Relaxed structures from a DFT study of N2 adsorbed on a free monolayer of h-BN

They can include metastable forms and reference structures, such as a clean host or a free molecule. Learned potentials proposed many of the starting structures, and made any amorphous part.

A slab (B25N27), relaxed in r2SCAN+rVV10 with the first atom held:
52
Lattice="12.5026 0 0 -6.2513 10.8276 0 0 0 17" pbc="T T F"
B 0 1.444 5.028
N 1.251 0.722 5.022
N 3.751 0.722 5.028
N 6.252 0.722 5.034
N 8.752 0.722 5.034
N 11.253 0.722 5.028
B 2.501 1.444 5.028
B 5.001 1.444 5.032
B 7.502 1.444 5.035
B 10.002 1.444 5.033
N 0 2.888 5.033
N 2.501 2.888 5.033
N 5.001 2.888 5.035
N 7.502 2.888 5.035
N 10.002 2.888 5.035
B -1.25 3.61 5.035
B 1.25 3.61 5.034
B 3.751 3.61 5.034
B 6.252 3.61 5.035
B 8.752 3.61 5.035
N -1.25 5.053 5.035
N 1.25 5.053 5.035
N 3.751 5.053 5.035
N 6.252 5.053 5.033
N 8.752 5.053 5.033
B -2.5 5.775 5.032
B 0 5.775 5.035
B 2.501 5.775 5.035
B 5.001 5.775 5.032
B 7.502 5.775 5.03
N -2.5 7.219 5.026
N 0 7.219 5.034
N 2.501 7.219 5.034
N 5.001 7.219 5.028
N 7.502 7.219 5.021
B -3.75 7.941 5.019
B -1.25 7.941 5.029
B 1.25 7.941 5.034
B 3.751 7.941 5.03
B 6.252 7.941 5.018
N -3.751 9.384 5.013
N -1.25 9.384 5.029
N 1.251 9.384 5.034
N 3.751 9.384 5.029
N 6.252 9.384 5.012
B -5.001 10.106 5.012
B -2.5 10.106 5.023
B 0 10.106 5.032
B 2.501 10.106 5.033
B 5.001 10.106 5.024
N -4.57 8.563 8.21
N 7.083 9.247 8.282

A slab (B25N27), relaxed in r2SCAN+rVV10 with the first atom held:
52
Lattice="12.5026 0 0 -6.2513 10.8276 0 0 0 17" pbc="T T F"
B 0 1.444 5.028
N 1.25 0.722 5.03
N 3.751 0.722 5.029
N 6.251 0.722 5.029
N 8.752 0.722 5.029
N 11.252 0.722 5.029
B 2.501 1.444 5.03
B 5.001 1.444 5.029
B 7.502 1.444 5.029
B 10.002 1.444 5.028
N 0 2.888 5.023
N 2.5 2.888 5.029
N 5.001 2.888 5.03
N 7.502 2.888 5.028
N 10.002 2.888 5.023
B -1.25 3.609 5.018
B 1.25 3.609 5.024
B 3.751 3.609 5.029
B 6.251 3.609 5.029
B 8.752 3.609 5.024
N -1.25 5.053 5.006
N 1.25 5.053 5.02
N 3.751 5.053 5.029
N 6.251 5.053 5.029
N 8.752 5.053 5.02
B -2.501 5.775 5.01
B 0 5.775 5.009
B 2.501 5.775 5.024
B 5.001 5.775 5.029
B 7.502 5.775 5.025
N -2.5 7.218 5.012
N 0 7.218 5.01
N 2.501 7.219 5.025
N 5.001 7.219 5.03
N 7.502 7.219 5.026
B -3.751 7.941 5.021
B -1.25 7.941 5.013
B 1.25 7.941 5.02
B 3.751 7.941 5.028
B 6.251 7.941 5.029
N -3.751 9.384 5.026
N -1.25 9.384 5.02
N 1.25 9.384 5.025
N 3.751 9.384 5.029
N 6.251 9.384 5.03
B -5.001 10.106 5.029
B -2.5 10.106 5.025
B 0 10.106 5.025
B 2.501 10.106 5.028
B 5.001 10.106 5.03
N -1.22 6.941 8.195
N -1.176 5.852 8.28
